Relaxed point defects in Cu2HgSiTe3Se (Cm)

Each is one defect in a periodic cell, named by the atoms that it adds and removes. Nearby atoms may have rearranged, and its site needn't be the most stable one. Unless it was free, the lattice is the bulk crystal's, which may come from another functional.

One interstitial H atom (Cu12HHg6Se6Si6Te18, charge +1), loosely relaxed in HSE06:
49
Lattice="4.1912 8.5429 -5.757 4.3191 8.5429 5.7575 8.5103 -8.5429 0.0006" pbc="T T T"
Se 12.309 -0.05 -4.538
Se 8.304 4.231 -4.42
H 4.848 8.505 -3.491
Si 6.48 4.242 -3.037
Si 10.542 -0.022 -2.948
Hg 10.651 4.278 -2.947
Hg 7.085 8.525 -2.524
Te 6.334 -2.352 -1.403
Te 10.574 -1.99 -1.413
Te 2.071 1.917 -1.403
Te 10.542 1.95 -1.41
Te 6.341 2.328 -1.413
Te 6.277 6.17 -1.397
Te 14.805 6.194 -1.415
Te 10.589 6.599 -1.424
Te 10.569 10.467 -1.435
Te 6.282 10.882 -1.387
Cu 8.428 -6.516 -0.028
Cu 4.195 -2.302 0.005
Cu 8.451 -2.045 0.005
Cu 8.428 2.004 0.039
Cu 4.195 2.235 -0.01
Cu 12.644 2.212 0.024
Cu 12.674 6.233 0.013
Cu 8.432 6.522 -0.034
Cu 8.424 10.496 -0.017
Cu 12.672 10.775 -0.015
Cu 8.438 14.968 -0.049
Cu 4.144 6.259 0.056
Te 8.773 -4.295 1.216
Te 4.651 -0.026 1.155
Te 8.781 4.272 1.206
Te 4.524 8.516 1.209
Te 12.949 8.512 1.198
Te 8.772 12.758 1.21
Se 8.443 -0.033 1.335
Se 12.615 4.222 1.349
Se 4.117 4.226 1.355
Se 8.354 8.501 1.354
Si 6.631 -0.017 2.723
Si 2.288 4.253 2.73
Si 10.788 4.259 2.738
Si 6.528 8.521 2.747
Hg 10.759 -0.005 2.84
Hg 6.496 4.273 2.834
Hg 6.461 12.769 2.812
Hg 10.662 8.528 2.865
Te 10.627 2.324 4.341
Te 6.407 6.593 4.356

One interstitial H atom (Cu12HHg6Se6Si6Te18, atomic moments summing to 0.6 μB), relaxed in HSE06:
49
Lattice="4.1912 8.5429 -5.757 4.3191 8.5429 5.7575 8.5103 -8.5429 0.0006" pbc="T T T"
Se 12.2 -0.049 -4.62
Se 8.29 4.22 -4.401
H 4.967 8.493 -3.617
Si 10.534 -0.019 -3.003
Si 6.485 4.246 -2.976
Hg 10.636 4.273 -2.952
Hg 6.343 -0.017 -2.842
Hg 6.72 8.544 -2.824
Te 6.339 -2.378 -1.371
Te 10.595 -1.967 -1.426
Te 2.071 1.909 -1.387
Te 10.566 1.932 -1.419
Te 6.345 2.325 -1.369
Te 6.348 6.141 -1.351
Te 14.814 6.197 -1.416
Te 10.605 6.599 -1.426
Te 10.58 10.467 -1.43
Te 6.358 10.927 -1.339
Cu 8.424 -6.5 -0.029
Cu 4.192 -2.309 0.027
Cu 8.478 -2.04 0.012
Cu 8.459 1.995 0.043
Cu 4.192 2.237 0.014
Cu 12.687 2.221 -0.007
Cu 12.687 6.234 0.013
Cu 4.186 6.251 0.018
Cu 8.479 6.523 0.007
Cu 8.475 10.507 0.043
Cu 12.682 10.771 -0.012
Cu 8.437 14.95 -0.047
Te 8.776 -4.298 1.23
Te 4.672 -0.03 1.156
Te 8.776 4.271 1.214
Te 4.528 8.515 1.2
Te 12.89 8.51 1.211
Te 8.789 12.768 1.251
Se 8.458 -0.034 1.359
Se 4.093 4.237 1.361
Se 12.605 4.218 1.351
Se 8.355 8.501 1.379
Si 6.622 -0.015 2.723
Si 10.778 4.263 2.748
Si 6.518 8.52 2.749
Si 2.275 4.249 2.765
Hg 6.46 4.27 2.818
Hg 6.444 12.771 2.815
Hg 10.779 -0.005 2.851
Te 10.634 2.333 4.344
Te 6.409 6.593 4.364

One interstitial H atom (Cu12HHg6Se6Si6Te18, charge -1), loosely relaxed in HSE06:
49
Lattice="4.1912 8.5429 -5.757 4.3191 8.5429 5.7575 8.5103 -8.5429 0.0006" pbc="T T T"
Se 12.6 -0.025 -4.399
Se 8.339 4.316 -4.361
Si 10.752 -0.003 -3.049
Si 6.491 4.287 -3.007
Hg 6.625 8.552 -3.045
Hg 6.475 -0.004 -2.889
Hg 2.204 4.231 -2.895
Hg 10.742 4.31 -2.925
H 12.681 8.541 -1.714
Te 6.298 -2.35 -1.393
Te 10.619 -1.936 -1.438
Te 2.109 1.918 -1.368
Te 10.597 1.941 -1.446
Te 6.31 2.349 -1.411
Te 6.296 6.238 -1.429
Te 14.819 6.24 -1.422
Te 6.317 10.858 -1.429
Te 10.56 6.535 -1.311
Te 10.554 10.575 -1.332
Cu 8.464 -2.065 -0.067
Cu 8.453 2.037 -0.058
Cu 8.441 -6.566 -0.007
Cu 12.699 2.231 -0.006
Cu 4.187 6.236 0.025
Cu 8.376 6.519 0.032
Cu 8.391 10.531 0.04
Cu 12.684 10.872 0.046
Cu 8.447 15.07 -0.03
Cu 4.205 -2.145 0.124
Cu 4.225 2.132 0.103
Cu 12.68 6.193 0.066
Te 8.811 -4.292 1.193
Se 8.449 -0.02 1.205
Te 8.781 4.257 1.214
Te 4.59 8.517 1.193
Te 13.05 8.532 1.19
Te 8.794 12.816 1.204
Te 4.791 0.001 1.366
Se 4.113 4.225 1.36
Se 12.653 4.19 1.408
Se 8.392 8.519 1.383
Hg 10.745 0.01 2.681
Si 10.797 4.25 2.76
Si 2.294 4.274 2.766
Hg 6.478 4.301 2.839
Si 6.563 8.538 2.768
Si 7.25 0.003 3.192
Te 10.639 2.304 4.341
Te 6.438 6.618 4.376
